Relaxed structures: amorphous SiO2/HfO2 with an oxide layer of 75% Li and 25% Mg

Each slab has the added oxide between SiO2 below and HfO2 above. Learned potentials melted, quenched and relaxed it. DFT then relaxed only its middle, for up to 12 steps.

A slab (Hf24Li6Mg2O101Si24), relaxed in r2SCAN:
157
Lattice="10.5 0 0 0 10.5 0 0 0 28" pbc="T T F"
O 4.413 2.258 5.442
O 3.94 5.146 5.492
O 2.058 3.404 5.631
O 4.41 7.723 5.746
O 5.436 10.142 5.833
O 2.868 0.084 5.903
O 1.858 6.798 5.901
Si 3.628 3.621 5.976
O 9.622 7.086 5.95
O 0.536 1.276 6.139
O 7.02 7.79 6.108
Si 4.308 0.776 6.191
Si 3.434 6.524 6.228
O 0.703 9.109 6.32
Si 5.616 8.594 6.397
O 10.113 3.799 6.471
Si 0.883 2.815 6.56
O 7.891 5.193 6.581
Si 0.564 7.515 6.578
Si 1.424 10.497 6.639
Si 8.194 6.815 6.701
Si 8.693 3.921 7.245
O 8.135 2.381 7.293
O 3.928 3.719 7.565
O 4.317 1.161 7.782
O 3.536 6.479 7.838
O 5.439 8.671 8.014
O 1.507 2.741 8.076
O 0.491 7.145 8.174
O 1.609 0.13 8.261
O 6.822 0.281 8.31
O 8.406 7.182 8.282
Si 4.563 2.6 8.519
Si 7.302 1.797 8.577
O 6.127 2.892 8.617
O 8.848 4.271 8.806
Si 1.221 1.483 9.063
O 10.115 1.423 9.234
Si 9.74 7.282 9.221
Si 6.03 9.64 9.164
Si 3.827 6.283 9.453
O 5.166 5.459 9.848
O 3.955 2.67 9.965
O 7.818 1.838 10.125
O 3.924 7.745 10.138
O 4.752 10.137 10.097
O 9.851 8.578 10.245
Si 9.041 4.617 10.346
O 2.546 5.624 10.284
O 9.853 6.034 10.294
O 7.051 9.142 10.293
O 1.8 1.526 10.544
Si 9.371 1.757 10.619
O 7.603 4.842 10.925
O 9.73 3.293 11.088
Si 4.073 9.019 11.108
Si 3.068 2.298 11.224
Si 6.008 5.044 11.255
Li 6.452 2.214 11.534
O 9.517 0.468 11.578
Li 1.394 7.794 11.688
Si 9.613 9.332 11.728
O 5.513 3.704 11.922
Si 2.482 5.206 11.87
O 2.713 9.279 11.87
Si 6.781 9.523 11.878
O 2.395 3.59 11.976
O 6.157 6.364 12.175
O 5.325 8.773 12.245
O 6.542 0.51 12.382
O 3.622 1.457 12.425
O 8.18 8.836 12.429
O 1.106 5.78 12.566
O 3.643 5.873 12.712
O 0.293 8.925 12.712
Li 7.908 6.828 12.918
Mg 5.04 0.875 13.639
Hf 4.96 6.938 13.747
O 9.304 5.637 13.816
Hf 1.876 9.836 13.849
Mg 2.36 2.428 13.873
Si 0.379 5.287 13.972
O 0.783 1.066 14.123
O 0.634 3.691 14.23
O 3.645 8.399 14.219
O 6.805 6.716 14.627
O 3.349 0.536 14.684
O 3.597 3.43 14.93
O 8.451 3.245 15.213
Hf 7.945 5.274 15.33
O 1.037 5.996 15.294
O 5.857 1.039 15.415
Hf 10.351 2.278 15.504
O 4.248 6.297 15.648
O 1.48 8.991 15.559
Hf 3.091 8.015 16.149
O 6.345 4.305 16.196
Hf 6.913 2.29 16.417
Hf 4.228 4.369 16.383
O 8.844 1.184 16.479
O 1.786 1.608 16.548
Hf 3.8 0.887 16.584
O 9.07 6.033 16.76
O 4.095 9.446 17.125
O 4.914 2.551 17.179
O 0.144 3.59 17.158
Hf 0.834 5.557 17.227
O 2.246 6.975 17.64
O 2.55 4.305 17.687
O 8.706 9.094 17.817
Hf 8.757 0.468 18.28
Hf 1.615 2.529 18.308
Hf 8.57 7.241 18.319
O 6.991 1.367 18.485
Li 5.404 8.25 18.634
O 3.247 1.376 18.744
Li 1.27 8.101 18.713
O 10.49 1.257 18.848
Li 5.114 2.017 18.835
O 10.43 6.584 18.843
O 6.776 6.801 18.823
O 1.613 2.688 20.474
O 5.114 2.686 20.472
O 8.615 2.685 20.472
O 1.613 7.939 20.482
O 5.113 7.936 20.477
O 8.618 7.935 20.48
O 1.616 0.161 20.671
O 5.116 0.16 20.669
O 8.62 0.159 20.672
O 1.616 5.412 20.674
O 5.114 5.412 20.673
O 8.617 5.41 20.672
Hf 3.366 1.275 20.957
Hf 6.869 1.273 20.956
Hf 10.367 1.275 20.959
Hf 3.365 6.527 20.965
Hf 6.867 6.524 20.963
Hf 10.366 6.526 20.966
Hf 1.615 3.939 22.06
Hf 5.115 3.936 22.058
Hf 8.616 3.936 22.058
Hf 1.616 9.191 22.064
Hf 5.117 9.189 22.061
Hf 8.618 9.188 22.063
O 3.368 2.644 22.428
O 6.866 2.644 22.426
O 10.363 2.643 22.431
O 3.371 7.895 22.437
O 6.863 7.896 22.431
O 10.364 7.893 22.44
O 3.365 5.085 22.488
O 6.866 5.085 22.486
O 10.366 5.084 22.488
O 3.365 10.337 22.484
O 6.868 10.337 22.483
O 10.368 10.335 22.487

A slab (Hf24Li6Mg2O101Si24), relaxed in r2SCAN:
157
Lattice="10.5 0 0 0 10.5 0 0 0 28" pbc="T T F"
O 0.461 9.756 5.35
O 0.655 1.933 5.455
O 9.621 7.134 5.545
O 3.019 0.403 5.783
O 9.746 4.379 5.849
Si 1.363 0.512 5.959
Si 9.87 8.713 6.043
O 8.379 9.39 6.033
Si 10.28 2.947 6.44
Si 9.252 5.818 6.493
O 5.738 10.232 6.463
Si 4.124 10.233 6.84
O 7.651 5.815 6.898
O 3.642 8.702 6.901
O 8.962 2.128 6.978
O 4.944 6.432 6.976
Si 7.14 9.61 7.09
O 2.16 6.698 7.439
O 0.056 8.493 7.496
O 1.25 0.537 7.576
Si 3.674 7.267 7.611
Si 6.43 6.566 7.691
O 0.745 3.134 7.756
O 10.139 5.967 7.849
O 6.796 8.162 7.754
Si 0.728 7.141 8.092
O 7.773 0.113 8.204
O 4.055 0.388 8.334
Si 8.644 1.46 8.43
Si 0.999 1.764 8.612
O 6.143 5.999 9.212
O 3.961 7.389 9.207
O 10.044 1.282 9.251
O 7.704 2.463 9.348
O 0.903 7.326 9.665
O 2.018 1.911 9.763
Si 4.338 0.205 9.926
Si 5.044 6.673 10.191
O 3.208 9.572 10.219
O 5.73 10.136 10.556
Si 7.715 2.929 10.931
O 4.042 1.462 10.961
O 8.761 4.239 10.994
O 4.428 5.484 11.103
Si 0.519 7.512 11.215
O 5.737 7.675 11.244
Si 2.454 1.69 11.303
O 6.237 3.565 11.448
O 9.81 8.458 11.562
Li 10.214 10.368 11.667
O 0.273 5.96 11.818
Si 2.776 9.362 11.754
O 8.255 1.771 11.857
O 1.94 8 11.891
Si 5.698 9.167 11.908
O 1.923 0.262 11.984
O 1.847 2.921 12.069
Si 5.17 4.533 12.196
Si 9.48 4.994 12.208
O 4.172 9.322 12.631
Li 8.358 7.966 12.671
Li 8.107 0.356 12.992
O 8.352 5.881 13.005
O 6.883 9.338 12.964
O 3.897 4.018 13.098
Li 9.487 2.18 13.286
O 10.223 4.018 13.263
Hf 1.669 4.457 13.34
O 10.118 0.395 13.449
O 5.896 5.364 13.429
O 7.71 3.552 14.039
Si 7.359 5.14 14.095
O 1.066 8.832 14.25
O 1.629 6.25 14.614
Si 0.508 10.351 14.632
O 8.082 1.071 14.796
O 5.584 2.218 14.865
O 2.08 3.456 14.898
O 1.89 0.603 15.036
Si 7.175 2.362 15.01
O 9.533 7.129 14.973
Si 0.594 7.467 14.971
Hf 4.018 3.495 15.125
Li 3.228 9.569 15.085
Li 7.19 9.786 15.072
O 7.351 5.518 15.647
O 10.242 10.179 16.112
O 3.926 4.982 16.396
O 7.51 2.689 16.584
O 0.84 7.773 16.588
O 3.781 7.537 16.737
O 3.772 10.299 16.737
O 3.76 2.361 16.805
Hf 8.896 6.373 16.832
O 7.1 0.002 16.884
O 0.233 2.199 16.879
O 0.297 5.261 16.874
O 7.257 7.679 16.858
Hf 8.919 0.988 17.013
Hf 2.11 1.079 17.034
Hf 2.205 6.208 17.04
Mg 5.543 6.479 17.07
Mg 5.34 0.891 17.302
Hf 0.253 3.697 18.216
O 5.655 4.809 18.224
O 8.779 4.794 18.154
Hf 0.245 8.842 18.299
Hf 3.791 8.874 18.272
Hf 7.115 9.012 18.342
O 1.842 10.058 18.322
Hf 7.222 3.594 18.39
Hf 3.92 3.692 18.363
O 2.189 4.758 18.434
O 9.087 10.029 18.437
O 9.226 7.426 18.607
O 2.056 2.292 18.747
O 8.955 2.255 18.743
O 5.412 10.013 18.705
O 5.543 2.288 18.754
O 2.025 7.458 18.75
O 5.49 7.54 18.786
O 0.283 3.396 20.411
O 3.78 3.397 20.408
O 7.282 3.398 20.409
O 0.285 8.649 20.405
O 3.783 8.647 20.406
O 7.285 8.649 20.405
O 0.282 0.869 20.605
O 3.782 0.87 20.601
O 7.284 0.872 20.603
O 0.279 6.12 20.605
O 3.783 6.121 20.604
O 7.28 6.12 20.603
Hf 2.032 1.984 20.893
Hf 5.533 1.985 20.89
Hf 9.034 1.985 20.894
Hf 2.031 7.234 20.889
Hf 5.532 7.236 20.89
Hf 9.03 7.234 20.891
Hf 0.281 4.648 21.995
Hf 3.781 4.648 21.993
Hf 7.279 4.648 21.993
Hf 0.282 9.896 21.992
Hf 3.782 9.898 21.991
Hf 7.283 9.899 21.991
O 2.033 0.543 22.419
O 5.531 0.544 22.415
O 9.031 0.545 22.42
O 2.032 3.352 22.366
O 5.531 3.352 22.363
O 9.033 3.353 22.366
O 2.031 5.794 22.416
O 5.531 5.794 22.418
O 9.028 5.794 22.419
O 2.031 8.602 22.36
O 5.534 8.604 22.361
O 9.032 8.603 22.362

A slab (Hf24Li6Mg2O101Si24), relaxed in r2SCAN:
157
Lattice="10.5 0 0 0 10.5 0 0 0 28" pbc="T T F"
O 3.448 8.718 5.474
O 0.634 7.739 5.628
O 6.03 9.548 5.604
O 8.596 8.468 5.962
O 4.009 0.845 6.07
O 7.993 0.663 6.235
Si 2.166 7.961 6.2
Si 4.506 9.771 6.185
O 9.42 3.087 6.354
O 9.349 5.873 6.445
O 2.666 6.396 6.426
Si 7.485 9.611 6.376
O 3.148 3.468 6.537
Si 9.773 7.464 6.518
O 10.472 0.589 6.62
Si 9.185 1.55 6.913
Si 3.411 1.947 7.133
Si 2.521 4.906 7.134
Si 9.834 4.478 7.159
O 0.948 4.583 7.308
O 1.863 9.152 7.314
Si 1.078 0.036 7.675
O 2.069 1.305 7.791
O 4.611 9.432 7.783
O 7.209 9.273 7.939
O 10.144 7.732 8.095
O 4.399 2.02 8.43
O 8.902 1.745 8.513
O 3.348 5.159 8.491
O 9.188 4.302 8.647
Si 5.838 8.989 8.737
O 0.243 10.16 9.015
O 5.655 7.423 9.126
Si 8.867 3.002 9.496
Si 10.338 8.636 9.465
Si 3.912 2.337 10.02
Si 2.735 5.198 9.96
O 7.473 3.33 10.147
O 5.831 9.823 10.117
O 1.096 5.065 10.168
O 8.963 8.848 10.311
O 3.32 3.8 10.458
O 3.149 6.667 10.455
O 0.894 7.934 10.494
Si 6.02 6.689 10.582
O 9.994 2.9 10.68
O 5.551 5.121 10.736
O 2.767 1.488 10.838
O 5.291 2.373 10.842
O 7.616 6.458 10.952
Si 6.246 3.674 11.151
Si 0.294 4.207 11.284
Si 2.124 7.466 11.477
O 5.447 7.76 11.692
Si 5.784 9.4 11.704
Si 8.832 8.983 11.927
O 9.586 4.992 12.067
O 2.789 8.711 12.244
Si 2.269 2.1 12.314
Li 8.54 2.991 12.306
O 1.421 3.582 12.266
Si 8.47 6.193 12.319
O 7.323 9.437 12.326
O 6.753 3.415 12.624
O 9.252 7.566 12.608
O 9.816 10.044 12.565
O 4.917 10.389 12.56
Li 5.64 1.694 12.713
O 2.103 6.367 12.701
O 1.082 1.231 12.947
O 3.501 2.32 13.325
Li 2.364 4.721 13.404
Si 10.136 0.798 13.576
O 8.873 1.812 13.636
O 7.553 5.866 13.594
Hf 3.288 7.807 13.957
Mg 4.134 0.565 14.316
Li 7.372 0.034 14.416
O 5.138 6.764 14.523
O 5.988 1.268 14.739
Si 6.434 5.772 14.787
Mg 7.461 2.78 14.932
Li 4.676 2.939 14.898
O 1.667 7.839 14.942
O 4.344 9.16 15.01
O 10.4 0.273 15.082
O 6.004 4.285 15.084
O 3.837 1.653 16.149
O 7.059 6.46 16.176
O 9.065 3.483 16.3
Hf 5.638 8.121 16.272
O 7.118 9.725 16.338
O 1.789 5.809 16.629
O 1.235 2.581 16.714
Hf 0.889 7.789 16.748
O 1.946 9.689 16.709
Hf 0.495 0.631 16.917
Hf 5.63 0.876 16.894
O 6.71 2.546 16.852
O 9.832 6.382 17.017
Li 5.794 4.201 17.075
Hf 0.245 4.414 17.117
O 4.504 6.942 17.329
O 9.972 9.152 17.362
O 4.954 9.458 17.578
O 4.109 4.159 17.748
O 9.347 1.048 17.964
Hf 2.976 2.543 17.95
Hf 8.219 2.755 18.112
Hf 3.123 5.843 18.14
Hf 8.145 6.037 18.088
Hf 8.205 9.726 18.102
Hf 3.154 9.794 18.269
O 4.251 1.078 18.516
O 1.985 7.813 18.525
O 7.321 7.866 18.526
O 1.716 0.835 18.647
O 6.961 0.801 18.636
O 9.481 4.385 18.633
O 6.95 4.49 18.574
O 1.689 4.267 18.662
O 2.929 2.622 20.273
O 8.179 2.612 20.274
O 2.932 6.11 20.268
O 8.181 6.114 20.271
O 2.931 9.613 20.273
O 8.182 9.608 20.274
O 0.402 2.616 20.465
O 5.654 2.611 20.467
O 0.405 6.114 20.461
O 5.656 6.111 20.464
O 0.407 9.617 20.467
O 5.655 9.61 20.465
Hf 1.52 0.867 20.757
Hf 6.77 0.861 20.758
Hf 1.522 4.365 20.755
Hf 6.771 4.363 20.757
Hf 1.522 7.863 20.752
Hf 6.774 7.861 20.757
Hf 4.185 2.613 21.856
Hf 9.436 2.613 21.858
Hf 4.186 6.111 21.853
Hf 9.439 6.112 21.855
Hf 4.187 9.61 21.855
Hf 9.437 9.611 21.856
O 2.893 0.868 22.227
O 8.143 0.862 22.227
O 2.894 4.369 22.23
O 8.145 4.365 22.227
O 2.895 7.862 22.224
O 8.146 7.863 22.231
O 0.083 0.864 22.283
O 5.333 0.859 22.28
O 0.086 4.363 22.28
O 5.336 4.362 22.281
O 0.087 7.862 22.277
O 5.335 7.861 22.281

A slab (Hf24Li6Mg2O101Si24), relaxed in r2SCAN:
157
Lattice="10.5 0 0 0 10.5 0 0 0 27" pbc="T T F"
O 6.463 9.793 5.003
O 0.962 0.732 5.056
O 8.982 10.395 5.064
O 8.366 7.775 5.241
O 3.79 0.089 5.284
O 9.45 2.54 5.305
O 7.145 3.904 5.384
O 9.337 5.275 5.614
Si 7.912 9.303 5.582
Si 9.97 1.032 5.664
O 4.889 5.607 5.687
O 4.597 8.189 5.731
Si 5.062 9.721 5.841
Si 2.286 0.317 5.92
O 4.737 3.018 5.927
Si 8.681 3.822 5.952
Si 5.747 4.28 6.118
Si 9.066 6.73 6.295
Si 4.341 6.861 6.592
O 0.046 7.358 6.626
O 1.889 9.407 6.632
O 2.49 1.681 6.794
O 2.732 6.909 6.937
Si 3.699 2.698 7.117
Si 1.471 7.931 7.189
O 7.829 9.237 7.216
O 9.979 0.842 7.28
O 5.452 10.163 7.38
O 8.748 3.639 7.571
O 8.011 6.479 7.555
O 3.157 4.156 7.657
O 6.177 4.528 7.669
O 5.326 6.929 7.901
O 4.516 2.015 8.335
O 0.675 4.201 8.296
Si 6.609 5.971 8.276
Si 6.807 9.943 8.27
O 7.66 0.755 8.717
Si 9.296 0.898 8.766
O 1.555 8.18 8.788
Si 9.713 3.786 8.857
Si 2.134 4.029 8.925
O 2.784 0.058 9.339
Si 3.518 1.502 9.54
O 9.679 2.296 9.508
O 2.285 2.548 9.576
O 6.319 9.137 9.616
O 9.89 10.171 9.619
O 7.094 6.128 9.807
O 9.318 4.914 9.94
Si 2.357 9.081 9.861
O 2.367 5.048 10.115
O 9.462 7.64 10.121
O 3.763 8.473 10.39
Si 8.612 6.287 10.455
Si 5.302 8.75 10.847
Si 10.062 9.039 10.771
O 4.409 1.577 10.863
O 1.242 9.059 11.076
Si 2.314 5.079 11.743
O 5.762 7.447 11.665
O 5.377 9.961 11.946
O 3.766 5.736 11.991
O 8.495 6.354 12.079
O 0.92 5.751 12.187
O 9.45 9.378 12.189
Si 4.53 0.832 12.299
O 6.354 4.972 12.47
Si 5.207 6.165 12.525
O 2.179 3.734 12.69
O 3.082 0.592 12.944
Li 2.045 9.57 12.936
Li 7.745 9.616 12.913
Si 7.85 5.247 13.109
O 8.988 4.096 13.206
Li 0.134 7.359 13.19
O 8.282 0.981 13.431
O 5.32 1.767 13.365
Mg 10.124 0.532 13.613
Hf 0.38 4.321 13.768
Mg 2.71 2.28 13.953
O 4.993 6.572 14.052
O 0.736 9.499 14.245
O 0.679 2.245 14.306
Hf 6.825 1.196 14.556
O 7.599 5.784 14.612
O 0.619 6.136 14.582
O 6.565 9.755 14.754
Hf 5.941 6.007 15.693
O 2.725 3.125 15.786
O 9.818 0.668 16.07
O 0.02 4.191 16.118
Hf 0.483 9.443 16.143
O 9.656 7.811 16.17
O 4.739 0.736 16.282
O 4.767 7.699 16.328
O 5.277 4.286 16.379
O 7.319 1.681 16.48
Hf 0.765 2.316 16.458
Hf 0.511 6.193 16.517
Hf 5.647 9.496 16.493
O 1.837 0.399 16.645
Li 5.692 2.457 16.809
O 1.726 8.015 16.865
O 7.098 6.492 17.296
O 2.27 5.683 17.376
Hf 3.436 4.038 17.505
O 7.278 9.485 17.619
Hf 8.624 0.738 17.697
Hf 3.363 0.912 17.787
Hf 3.401 7.449 17.796
Hf 8.51 7.75 17.799
Li 9.332 4.194 17.956
O 9.8 2.34 18.143
O 2.063 2.556 18.074
Li 6.29 4.937 18.218
O 9.794 6.096 18.206
O 4.223 9.456 18.192
O 9.82 9.525 18.205
O 4.643 2.49 18.291
O 4.58 5.862 18.317
O 3.316 0.726 19.893
O 8.569 0.731 19.878
O 3.317 4.215 19.899
O 8.569 4.227 19.879
O 3.319 7.713 19.892
O 8.571 7.725 19.876
O 0.594 0.727 20.088
O 5.84 0.727 20.076
O 0.595 4.226 20.091
O 5.842 4.225 20.082
O 0.597 7.728 20.083
O 5.843 7.723 20.072
Hf 4.722 2.475 20.378
Hf 9.979 2.478 20.37
Hf 4.724 5.973 20.377
Hf 9.98 5.978 20.366
Hf 4.726 9.474 20.369
Hf 9.981 9.477 20.367
Hf 2.062 0.723 21.479
Hf 7.31 0.728 21.461
Hf 2.06 4.222 21.483
Hf 7.314 4.228 21.463
Hf 2.062 7.723 21.477
Hf 7.313 7.727 21.458
O 8.6 2.481 21.835
O 8.601 5.981 21.83
O 3.353 9.469 21.84
O 8.601 9.478 21.828
O 0.91 2.475 21.907
O 3.353 2.468 21.857
O 6.161 2.477 21.898
O 0.909 5.978 21.903
O 3.352 5.972 21.852
O 6.162 5.98 21.898
O 0.91 9.475 21.905
O 6.162 9.477 21.891

A slab (Hf24Li6Mg2O101Si24), relaxed in r2SCAN:
157
Lattice="10.5 0 0 0 10.5 0 0 0 28" pbc="T T F"
O 3.967 4.629 5.413
O 3.258 1.998 5.649
O 1.226 3.705 5.705
O 4.621 7.228 5.746
Si 2.859 3.557 6.008
O 6.643 5.344 6.076
Si 5.016 5.669 6.16
O 6.356 9.007 6.411
O 9.648 1.973 6.477
O 9.304 4.615 6.457
O 8.404 7.239 6.514
O 3.869 9.921 6.465
O 8.76 9.915 6.638
Si 10.417 3.417 6.687
Si 4.815 8.59 6.68
Si 8.084 5.656 6.841
Si 3.644 0.997 6.895
Si 7.81 8.662 7.043
Si 8.967 0.831 7.426
O 5.014 1.647 7.484
O 2.965 3.715 7.62
O 4.716 5.544 7.738
O 2.458 1.23 8.038
O 7.546 1.38 7.984
O 0.539 3.223 8.206
O 4.599 8.04 8.21
O 2.336 6.853 8.394
O 8.011 5.58 8.47
Si 6.07 1.26 8.631
Si 2.073 2.758 8.572
Si 3.93 6.607 8.636
O 9.85 0.458 8.72
O 7.625 8.585 8.676
O 5.637 10.237 8.999
O 10.43 6.488 9.194
O 0.984 8.976 9.285
Si 1.211 7.387 9.423
Si 9.016 5.776 9.741
Si 6.586 9.147 9.815
Si 0.348 10.355 9.84
O 6.447 2.373 9.918
O 2.589 3.288 10.009
O 9.04 4.059 9.954
O 3.9 5.793 10.081
O 1.246 1.031 10.427
Si 7.901 3.052 10.521
Li 0.211 2.742 10.698
O 5.694 8.079 10.661
O 8.839 1.762 10.791
Si 3.418 4.43 10.907
O 1.664 7.079 10.91
O 7.335 10.094 10.918
O 8.464 6.452 11.033
O 9.885 9.883 11.128
Si 8.632 0.327 11.513
O 4.676 3.867 11.675
Li 5.638 2.412 11.838
Li 2.132 0.582 12.013
O 7.559 3.64 12.025
O 2.25 4.661 12.019
Si 5.116 8.034 12.211
Si 1.945 7.542 12.401
O 3.559 7.665 12.491
O 10.239 4.222 12.57
O 1.316 8.989 12.643
Li 7.787 6.801 12.661
O 5.364 9.57 12.672
Li 5.694 4.949 12.84
O 8.807 0.593 13.084
O 5.872 6.951 13.128
Si 8.712 4.163 13.159
Si 1.169 4.857 13.188
O 1.208 6.487 13.401
O 1.185 1.04 13.661
Hf 10.486 9.931 13.777
O 8.279 5.509 13.901
O 3.652 0.34 14.033
Si 5.171 10.209 14.162
O 6.316 0.804 14.406
O 8.489 3.16 14.415
O 1.457 4.124 14.565
Si 2.241 0.516 14.827
O 5.631 4.788 14.767
O 8.987 9.769 15.099
Hf 8.116 1.308 15.235
O 5.129 8.979 15.199
Hf 5.217 6.709 15.262
O 1.395 9.686 15.28
Hf 7.454 4.718 15.748
O 7.07 6.855 15.872
O 2.46 1.517 16.03
O 10.075 1.929 16.222
O 6.928 2.777 16.404
Hf 1.272 3.316 16.381
O 3.629 7.357 16.403
Li 4.692 3.938 16.474
O 10.068 7.541 16.555
Hf 8.584 8.89 16.929
O 7.945 0.442 17.1
O 3.044 3.553 17.214
O 5.341 5.53 17.189
Mg 1.252 8.781 17.165
O 5.069 0.544 17.328
Hf 4.539 9.057 17.267
O 0.39 4.702 17.37
O 6.59 8.674 17.477
O 8.158 5.288 17.567
O 10.155 9.818 17.843
O 2.807 9.962 17.756
Hf 3.261 1.52 18.029
Hf 9.955 1.234 18.138
Hf 6.589 1.701 18.098
Hf 10.119 6.308 18.126
Mg 3.26 6.335 18.213
Hf 6.654 6.7 18.155
O 1.27 2.089 18.485
O 1.406 7.301 18.554
O 8.41 2.377 18.745
O 4.902 2.578 18.733
O 4.769 7.63 18.738
O 8.503 7.619 18.682
O 3.138 1.132 20.317
O 6.635 1.134 20.315
O 10.133 1.131 20.312
O 3.137 6.382 20.315
O 6.631 6.382 20.317
O 10.136 6.381 20.312
O 3.139 3.659 20.508
O 6.632 3.66 20.509
O 10.137 3.657 20.507
O 3.138 8.908 20.508
O 6.634 8.91 20.507
O 10.136 8.909 20.507
Hf 1.388 2.543 20.795
Hf 4.885 2.542 20.799
Hf 8.385 2.543 20.797
Hf 1.386 7.794 20.794
Hf 4.886 7.792 20.798
Hf 8.385 7.794 20.796
Hf 3.138 5.128 21.899
Hf 6.635 5.128 21.901
Hf 10.137 5.129 21.896
Hf 3.138 10.378 21.899
Hf 6.636 10.379 21.899
Hf 10.137 10.381 21.897
O 1.382 1.174 22.269
O 4.89 1.172 22.275
O 8.388 1.173 22.272
O 1.389 3.981 22.322
O 4.884 3.978 22.33
O 8.385 3.979 22.323
O 1.383 6.423 22.265
O 4.886 6.421 22.273
O 8.388 6.42 22.267
O 1.389 9.233 22.32
O 4.887 9.23 22.326
O 8.385 9.231 22.322

A slab (Hf24Li6Mg2O101Si24), relaxed in r2SCAN:
157
Lattice="10.5 0 0 0 10.5 0 0 0 28" pbc="T T F"
O 2.502 4.258 5.234
O 5.231 5.897 5.456
O 10.445 3.09 5.652
Si 3.899 4.96 5.883
O 7.493 2.953 6.078
O 7.966 6.501 6.113
Si 1.437 3.488 6.247
O 4.702 3.563 6.211
Si 9.06 3.06 6.593
Si 6.396 6.218 6.6
O 0.376 6.528 6.625
O 2.119 2.193 6.911
O 3.147 6.063 6.856
Si 6.14 3.351 6.96
Si 9.309 6.097 6.996
O 9.16 4.525 7.237
O 6.425 4.864 7.537
Si 1.668 5.991 7.546
O 5.918 7.503 7.456
O 9.197 1.808 7.626
O 1.319 4.409 7.607
O 5.834 2.175 8.03
O 5.696 10.062 8.194
O 3.481 0.656 8.276
O 9.209 6.753 8.444
Si 2.323 1.757 8.463
Si 6.169 8.598 8.615
Si 5.029 0.92 8.694
O 7.749 8.847 8.807
O 0.892 1.212 8.985
O 1.892 6.64 9.026
Si 9.854 1.72 9.108
Li 8.533 5.184 9.608
Si 8.802 7.879 9.613
O 2.948 2.642 9.72
O 9.718 3.162 9.884
O 5.304 8.175 9.881
O 9.127 0.689 10.112
O 10.362 8.065 10.141
O 5.077 1.19 10.277
Si 0.89 6.786 10.329
O 10.47 5.449 10.404
O 7.97 6.792 10.617
Si 4.049 2.278 10.927
O 8.168 9.085 11.067
O 4.886 3.622 11.244
Si 10.233 4.04 11.198
O 4.432 6.168 11.281
Si 4.827 7.723 11.337
Si 8.729 0.055 11.543
O 1.71 6.832 11.707
O 3.543 8.595 11.832
Si 7.724 7.76 11.931
O 0.991 3.52 11.986
O 8.953 4.326 12.174
Si 4.655 4.875 12.247
O 3.508 1.609 12.287
O 6.163 7.921 12.296
O 7.576 0.741 12.374
O 9.934 10.164 12.553
Si 2.402 7.85 12.803
O 8.914 7.68 13.008
O 5.979 5.251 13.1
O 3.396 4.559 13.194
O 1.073 8.49 13.478
Si 9.998 8.863 13.571
Si 8.653 4.051 13.786
Si 3.641 1.27 13.902
Hf 1.646 3.759 13.907
O 7.504 2.979 13.957
O 3.351 7.32 14.002
O 3.493 10.199 14.206
Hf 7.089 1.05 14.289
O 10.085 3.647 14.447
O 5.067 1.824 14.52
O 2.372 2.074 14.549
O 8.051 5.352 14.646
Si 6.403 5.669 14.641
O 6.19 9.822 14.738
Li 3.655 5.58 14.861
O 6.111 7.227 14.942
Hf 4.603 8.701 14.971
O 9.392 9.098 15.007
Li 7.512 8.468 15.26
O 1.937 5.018 15.392
Li 10.179 1.932 15.643
O 5.46 4.878 15.649
O 8.456 0.914 15.678
Mg 5.371 3.025 16.083
O 3.916 8.927 16.843
O 0.475 0.68 16.915
O 7.378 3.341 16.959
O 0.483 8.652 17.043
Hf 9.317 9.95 16.954
O 0.316 3.277 17.061
O 3.655 3.453 17.059
O 7.445 9.022 17.106
Hf 9.053 4.526 17.289
Mg 2.024 9.944 17.349
Hf 1.939 4.661 17.354
Li 5.785 10.011 17.504
Li 6.095 5.014 17.69
O 7.953 6.064 17.69
O 5.568 1.349 17.768
O 0.135 5.736 17.765
O 2.528 6.407 18.152
O 5.502 6.586 18.331
O 2.377 1.022 18.521
O 8.979 0.974 18.491
Hf 0.471 1.919 18.535
Hf 7.296 2.203 18.592
Hf 3.917 2.302 18.637
Hf 0.566 7.514 18.592
Hf 7.251 7.699 18.575
Hf 3.988 7.754 18.608
O 9.023 3.58 19.041
O 9.223 8.523 19.015
O 2.053 3.511 19.103
O 2.149 8.8 19.108
O 5.62 8.996 19.138
O 5.672 3.497 19.151
O 0.386 2.356 20.733
O 3.883 2.356 20.733
O 7.385 2.358 20.732
O 0.386 7.606 20.735
O 3.884 7.606 20.736
O 7.388 7.607 20.735
O 0.391 4.883 20.93
O 3.89 4.883 20.929
O 7.39 4.885 20.927
O 0.389 10.132 20.929
O 3.889 10.132 20.929
O 7.389 10.133 20.926
Hf 2.139 3.768 21.219
Hf 5.64 3.769 21.216
Hf 9.14 3.77 21.217
Hf 2.139 9.018 21.22
Hf 5.639 9.02 21.218
Hf 9.139 9.019 21.219
Hf 0.39 1.105 22.317
Hf 3.89 1.105 22.317
Hf 7.39 1.106 22.315
Hf 0.391 6.354 22.319
Hf 3.891 6.353 22.319
Hf 7.391 6.354 22.318
O 2.136 2.398 22.692
O 5.637 2.399 22.688
O 9.137 2.399 22.688
O 2.142 5.206 22.744
O 5.642 5.207 22.743
O 9.141 5.208 22.742
O 2.136 7.648 22.694
O 5.637 7.649 22.691
O 9.139 7.649 22.692
O 2.14 10.457 22.743
O 5.641 10.458 22.742
O 9.139 10.457 22.742
